Relaxed surfaces of Tl2Ge2O7 (P41212)

Miller indices refer to the conventional cell with roughly a = 6.8 Å, c = 12.4 Å. A slab's termination, or an adsorbate's site, needn't be the most stable one. Unless it was free, the lattice is the bulk crystal's, which may come from another functional.

A (101) slab (16 Ge, 56 O and 16 Tl atoms), relaxed in r2SCAN with the first 38 atoms held:
88
Lattice="6.8198 0 0 0 14.0416 0 0 0 26.7392" pbc="T T F"
Ge 6.148 0.277 11.327
Tl 2.586 0.361 11.327
Ge 1.031 3.654 11.256
O 4.386 4.875 11.266
Ge 2.379 10.807 11.329
O 1.326 5.379 11.465
O 4.666 1.108 11.727
O 6.432 7.793 11.662
O 2.327 2.619 11.892
O 6.609 3.078 12.344
O 3.62 10.186 12.393
Ge 0.672 6.643 12.505
Tl 5.83 9.884 12.527
O 1.083 10.813 12.544
Tl 4.234 6.687 12.577
O 0.388 0.168 12.749
Tl 4.4 3.124 12.672
O 2.154 7.421 13
O 2.85 13.155 13.161
O 6.26 6.017 13.578
O 5.564 11.751 13.739
O 3.797 4.963 13.991
Tl 0.99 2.007 14.067
O 4.493 8.36 14.195
Tl 2.42 9.289 14.212
Tl 0.824 12.485 14.162
Ge 4.081 12.53 14.234
O 0.21 8.986 14.346
O 3.199 2.053 14.395
O 5.737 2.512 14.847
O 1.256 4.023 15.013
O 3.022 11.38 15.078
O 4.736 13.794 15.274
Tl 5.996 4.77 15.413
Ge 2.738 4.854 15.412
Ge 5.789 8.366 15.41
O 0.977 0.257 15.474
Ge 4.441 1.477 15.484
O 2.412 2.184 7.309
O 5.388 1.383 7.376
Tl 0.524 1.649 8.148
O 4.119 8.56 8.116
O 4.68 11.841 8.104
Ge 3.887 1.788 8.236
O 0.582 12.344 8.267
O 3.235 5.6 8.514
Tl 2.69 12.254 8.489
Tl 1.186 5.533 8.828
O 1.261 7.705 8.89
O 5.872 5.835 8.969
O 3.288 0.422 9.169
O 4.482 3.114 9.261
Ge 2.874 8.342 9.314
Ge 6.02 11.797 9.259
Tl 5.848 8.166 9.382
O 0.81 3.528 9.529
Ge 4.467 4.857 9.497
O 2.303 9.965 9.795
O 6.127 10.241 10.119
O 0.544 0.907 10.224
O 3.851 7.658 10.611
O 2.354 12.383 10.636
O 5.633 12.764 10.703
O 2.223 6.409 16.036
O 5.764 6.79 16.103
O 0.441 11.515 16.128
O 3.954 4.224 16.515
O 2.717 8.932 16.62
O 5.712 9.207 16.944
Ge 1.057 0.274 17.242
O 4.22 1.603 17.21
Ge 6.284 10.831 17.425
Tl 2.439 11.006 17.358
O 1.072 2.017 17.478
Ge 2.611 7.375 17.481
O 6.698 4.709 17.57
O 4.671 11.468 17.849
O 2.462 13.338 17.77
Tl 4.595 13.64 17.911
O 6.645 13.573 18.225
Tl 6.1 6.919 18.25
Ge 0.477 3.343 18.503
O 3.992 6.828 18.472
Tl 3.934 3.482 18.591
O 1.27 7.332 18.635
O 0.709 10.613 18.623
O 5.822 2.947 19.431
O 1.978 3.748 19.363

A (102) slab (24 Ge, 84 O and 24 Tl atoms), relaxed in r2SCAN with the first 46 atoms held:
132
Lattice="6.8198 0 0 0 18.3492 0 0 0 27.9199" pbc="T T F"
O 3.022 6.577 11.596
O 6.432 17.573 11.762
O 2.433 3.901 12.119
Tl 0.99 11.32 12.157
Ge 0.672 16.212 12.186
Tl 4.234 16.23 12.269
Ge 2.379 2.183 12.426
O 3.199 11.257 12.482
O 5.494 4.208 12.566
O 4.736 8.796 12.566
O 0.56 6.41 12.716
O 0.977 9.207 12.919
O 2.154 16.787 12.907
O 3.797 14.141 13.045
O 6.26 15.272 12.997
O 5.737 11.544 13.059
O 3.62 1.25 13.231
Tl 5.83 0.92 13.259
Ge 4.441 10.359 13.325
O 1.083 1.794 13.578
Ge 6.148 5.504 13.565
Tl 2.586 5.584 13.593
O 1.256 12.919 13.706
O 4.666 6.161 14.213
Tl 5.996 13.496 14.327
O 4.493 17.287 14.342
Ge 2.738 13.576 14.355
Ge 1.031 8.721 14.595
O 0.21 17.83 14.689
Tl 2.42 18.16 14.66
O 2.85 3.809 14.923
O 0.388 4.94 14.875
O 2.327 7.536 14.861
O 5.564 2.293 15.013
O 4.386 9.873 15.001
O 3.97 12.67 15.204
O 6.609 7.823 15.438
O 1.326 10.285 15.354
O 2.084 14.872 15.354
Ge 5.789 16.898 15.493
Tl 0.824 2.85 15.651
Ge 4.081 2.869 15.734
Tl 4.4 7.76 15.763
O 5.843 15.18 15.801
O 3.022 1.507 16.158
O 6.432 12.504 16.324
O 6.407 5.302 7.279
O 2.302 9.221 7.514
O 6.132 2.573 7.793
O 3.648 14.238 7.895
Tl 4.004 2.946 7.988
O 5.588 9.142 7.999
O 2.066 3.961 8.082
Ge 0.282 3.977 8.153
Tl 5.882 7.094 8.199
O 0.558 11.539 8.193
O 3.699 6.587 8.345
Tl 0.985 16.174 8.339
O 0.402 14.172 8.402
O 5.633 16.672 8.396
Tl 2.635 11.147 8.531
O 3.835 0.949 8.598
Ge 2.654 7.946 8.591
O 2.966 16.829 8.701
Ge 4.267 15.555 8.752
Ge 6.18 10.503 8.931
O 1.016 18.327 9.046
O 1.242 7.022 9.263
O 4.652 11.409 9.28
Tl 5.778 0.178 9.729
Ge 2.658 0.214 9.751
O 4.403 4.071 9.858
O 0.247 4.297 9.959
Ge 0.838 13.71 10.012
Tl 2.462 5.041 10.127
O 3.127 8.85 10.119
O 2.222 12.619 10.317
O 0.15 9.981 10.447
O 4.576 15.021 10.447
O 5.528 7.141 10.494
O 1.235 15.327 10.74
O 2.1 1.617 10.778
Ge 5.714 3.624 10.939
O 3.908 17.928 10.861
O 6.519 12.843 10.997
Tl 4.319 12.897 11.074
O 5.835 1.914 11.15
Ge 4.135 7.889 11.202
Tl 0.622 7.963 11.189
Tl 4.032 11.118 16.731
Ge 0.725 11.191 16.718
Tl 0.909 6.183 16.846
O 2.425 17.166 16.77
O 3.109 6.237 16.923
Ge 2.304 15.456 16.981
O 0.498 1.152 17.059
O 5.51 17.463 17.141
O 4.645 3.753 17.18
O 2.118 11.939 17.426
O 1.166 4.059 17.473
O 3.56 9.099 17.473
O 5.631 6.461 17.603
O 6.537 10.23 17.801
Tl 5.872 14.04 17.793
Ge 4.248 5.37 17.908
O 3.657 14.783 17.961
O 0.993 15.01 18.062
Ge 6.068 0.517 18.169
Tl 2.368 0.553 18.191
O 1.242 7.672 18.64
O 4.652 12.058 18.657
O 4.426 0.753 18.874
Ge 2.77 8.577 18.989
O 6.376 2.252 19.219
Ge 0.857 3.525 19.168
Ge 6.064 11.134 19.329
O 0.425 18.131 19.322
Tl 6.045 7.933 19.389
O 2.223 2.408 19.524
O 3.812 4.909 19.517
Tl 4.395 2.906 19.581
O 0.289 12.493 19.575
O 3.968 7.541 19.727
Tl 2.472 11.986 19.721
Ge 3.692 15.104 19.767
O 5.476 15.12 19.838
O 2.179 9.938 19.921
Tl 0.594 16.134 19.932
O 0.238 4.842 20.025
O 2.722 16.508 20.127
O 5.712 9.859 20.406
O 2.998 13.778 20.641

A (201) slab (32 Ge, 112 O and 32 Tl atoms), relaxed in r2SCAN with the first 86 atoms held:
176
Lattice="6.8198 0 0 0 25.4782 0 0 0 29.0494" pbc="T T F"
O 6.432 21.618 11.641
O 2.85 1.705 11.845
O 3.62 24.117 11.792
O 1.083 24.761 11.792
Ge 5.789 11.227 11.866
O 0.56 14.54 11.871
O 4.386 18.689 11.939
Tl 0.99 4.73 12.048
O 1.326 19.226 12.015
Tl 5.83 23.854 11.993
Ge 1.031 17.499 12.215
O 3.199 4.851 12.356
O 1.256 6.911 12.496
O 5.564 0.475 12.735
O 5.737 5.404 12.688
Tl 5.996 7.731 12.71
Ge 2.738 7.813 12.69
O 2.433 12.103 12.716
Ge 0.672 20.698 12.73
O 2.084 9.443 12.837
Tl 4.234 20.758 12.79
O 5.494 12.603 12.927
Tl 0.824 1.288 12.974
Ge 4.081 1.348 13.034
O 5.843 9.943 13.048
O 2.154 21.571 13.029
Ge 6.148 14.233 13.074
Tl 2.586 14.315 13.054
O 2.327 16.642 13.076
O 4.666 15.135 13.268
O 6.609 17.194 13.408
Ge 4.441 4.546 13.549
O 4.736 2.82 13.749
Tl 4.4 17.316 13.716
O 0.977 3.357 13.825
Tl 2.42 23.67 13.771
O 3.97 7.505 13.893
Ge 2.379 10.819 13.898
O 6.26 20.341 13.919
O 4.493 22.763 13.972
O 0.21 23.407 13.972
O 3.022 0.427 14.123
O 0.388 14.46 14.482
O 3.797 19.413 14.567
O 6.432 7.967 14.927
O 3.62 10.465 15.077
O 1.083 11.109 15.078
O 2.85 13.531 15.13
O 0.56 0.888 15.157
O 4.386 5.037 15.224
Ge 5.789 23.053 15.152
O 1.326 5.574 15.301
Tl 5.83 10.202 15.279
Tl 0.99 16.556 15.334
Ge 1.031 3.847 15.5
O 3.199 16.678 15.642
O 1.256 18.738 15.781
Ge 0.672 7.046 16.016
O 5.564 12.302 16.02
O 5.737 17.23 15.974
Ge 2.738 19.639 15.975
Tl 5.996 19.557 15.995
O 2.433 23.93 16.001
Tl 4.234 7.106 16.075
O 2.084 21.269 16.122
O 5.494 24.429 16.213
Tl 2.586 0.663 16.34
O 2.154 7.919 16.315
Tl 0.824 13.114 16.26
Ge 4.081 13.174 16.319
O 5.843 21.769 16.334
Ge 6.148 0.581 16.36
O 2.327 2.99 16.361
O 4.666 1.483 16.554
O 6.609 3.543 16.693
Ge 4.441 16.373 16.835
Tl 4.4 3.664 17.001
O 4.736 14.646 17.034
Tl 2.42 10.018 17.056
O 0.977 15.183 17.111
O 6.26 6.689 17.205
O 3.97 19.332 17.178
Ge 2.379 22.645 17.183
O 4.493 9.111 17.257
O 0.21 9.755 17.258
O 3.022 12.254 17.408
O 4.507 24.816 7.229
O 0.569 5.214 7.275
O 0.435 24.697 7.272
Tl 2.479 24.692 7.556
O 3.945 21.674 8.04
O 6.117 9.145 8.261
Ge 5.867 24.831 8.38
O 0.796 2.731 8.596
O 2.271 15.161 8.706
Ge 0.99 5.677 8.824
O 5.267 14.43 8.905
O 1.582 7.349 8.953
O 1.156 20.895 8.995
O 3.16 18.742 9.094
Ge 0.677 8.796 9.346
Tl 5.725 21.398 9.349
Ge 2.749 21.635 9.302
O 2.167 9.835 9.384
Tl 1.111 18.753 9.402
O 5.788 19.057 9.438
O 2.621 0.387 9.457
O 5.79 0.723 9.483
O 2.136 23.316 9.477
Tl 4.426 9.12 9.583
O 5.826 23.577 9.631
Ge 6.29 2.401 9.679
O 4.731 3.263 9.675
Tl 0.377 14.843 9.673
Ge 3.76 14.985 9.665
Tl 2.617 2.583 9.751
O 2.355 4.878 9.79
O 6.579 5.508 10.154
Ge 4.39 18.243 10.227
O 4.355 16.491 10.413
Tl 4.427 5.416 10.48
Tl 2.3 11.68 10.62
O 0.735 16.973 10.577
O 0.159 11.69 10.658
O 3.779 21.179 10.652
Ge 2.418 24.623 10.663
O 6.48 8.703 10.786
O 4.364 10.917 10.836
O 3.2 13.825 10.876
O 3.841 7.622 11.236
O 0.266 2.678 11.255
O 0.431 0.772 17.814
O 3.676 5.716 17.795
O 6.61 20.047 18.174
O 0.954 22.955 18.213
O 3.07 25.169 18.263
Ge 5.828 9.249 18.386
O 0.369 12.693 18.398
O 3.569 22.182 18.391
Tl 5.71 22.192 18.429
O 4.145 16.899 18.473
Tl 1.017 2.978 18.57
O 0.946 17.381 18.636
Ge 0.98 15.629 18.823
O 3.169 2.886 18.896
O 5.765 3.516 19.26
Tl 6.027 5.811 19.298
O 1.322 5.131 19.374
Ge 2.88 5.993 19.371
O 2.416 10.295 19.419
Ge 0.35 18.888 19.384
Tl 3.787 19.029 19.376
Tl 1.017 24.752 19.467
O 2.38 7.671 19.566
O 6.031 8.007 19.592
O 5.546 10.556 19.572
O 2.378 14.815 19.612
Tl 4.521 15.12 19.647
Ge 6.159 12.237 19.748
Tl 2.315 12.475 19.7
O 5.577 24.037 19.665
Ge 4.087 25.076 19.703
O 6.57 15.13 19.955
O 4.992 1.045 20.096
O 4.566 12.978 20.055
O 1.857 19.442 20.144
Ge 4.399 2.717 20.225
O 5.681 18.711 20.344
O 4.206 5.663 20.454
Ge 2.457 9.041 20.67
O 2.707 24.727 20.789
O 0.535 12.198 21.009
Tl 5.889 9.18 21.494
O 3.979 3.179 21.775
O 1.097 9.056 21.82
O 3.845 9.175 21.778

A (100) slab (16 Ge, 56 O and 16 Tl atoms), relaxed in r2SCAN:
88
Lattice="6.8198 0 0 0 12.2743 0 0 0 29.2829" pbc="T T F"
O 6.098 10.539 7.226
O 0.478 6.31 7.538
O 2.14 11.465 8.178
O 1.529 8.934 8.283
Ge 0.658 10.439 8.36
Tl 4.434 10.999 8.451
Ge 0.915 7.34 8.769
O 0.045 1.374 8.891
O 4.246 0.86 9.1
Tl 2.053 1.088 9.282
O 0.816 4.352 9.513
O 6.521 10.869 9.78
O 2.258 6.928 9.998
Ge 5.622 1.413 10.105
O 4.723 5.418 10.137
O 6.529 7.738 10.074
Tl 4.396 7.662 10.436
O 3.835 9.99 10.411
Ge 6.246 4.56 10.546
Tl 2.669 4.687 10.538
O 2.741 2.459 10.85
O 5.51 2.989 10.89
O 2.188 12.261 11.525
O 5.647 0.456 11.588
Ge 2.827 10.59 11.779
Tl 6.091 10.527 11.899
O 0.13 5.333 11.979
O 1.356 9.691 11.961
Tl 1.028 7.466 12.063
Ge 2.466 1.58 12.345
O 3.289 7.646 12.401
O 5.828 8.329 12.609
O 2.871 4.561 12.762
O 4.03 10.615 13.033
O 1.062 2.231 13.167
Tl 5.862 1.384 13.598
O 3.626 1.498 13.629
Ge 4.527 7.733 13.647
O 5.557 3.569 14.007
Tl 0.798 4.458 13.976
Ge 4.091 4.53 14.024
O 6.429 11.416 13.973
O 1.04 6.66 14.178
O 4.774 6.124 14.327
O 1.364 9.219 14.956
O 4.45 8.683 15.104
O 3.02 3.926 15.309
Ge 0.681 10.812 15.259
Tl 4.208 10.885 15.307
O 2.148 11.774 15.276
Ge 1.117 7.61 15.636
O 0.216 1.57 15.654
Tl 2.452 1.684 15.685
O 4.472 0.837 16.116
O 0.62 4.728 16.25
O 6.281 10.782 16.521
O 2.418 7.014 16.674
Ge 5.876 1.488 16.938
O 6.699 7.697 16.882
Tl 4.438 7.876 17.22
O 4.766 5.651 17.322
O 3.54 10.01 17.304
Tl 2.681 4.816 17.384
Ge 6.236 4.752 17.503
O 2.237 2.612 17.695
O 5.597 3.082 17.758
O 2.101 0.08 18.393
O 6.151 0.609 18.433
Tl 6.079 10.655 18.744
Ge 2.836 10.783 18.736
Tl 0.986 7.681 18.847
O 0.425 5.353 18.872
O 1.313 9.925 19.146
Ge 2.212 1.655 19.178
O 3.12 7.605 19.209
O 5.668 8.415 19.285
O 3.111 4.474 19.503
O 4.226 10.991 19.77
Tl 5.463 1.98 20.001
O 0.836 2.209 20.182
O 3.455 1.695 20.392
Ge 4.325 8.003 20.514
Tl 1.024 4.344 20.832
Ge 4.067 4.903 20.923
O 4.939 6.409 21
O 5.55 3.878 21.105
O 3.888 9.033 21.745
O 2.689 4.804 22.057
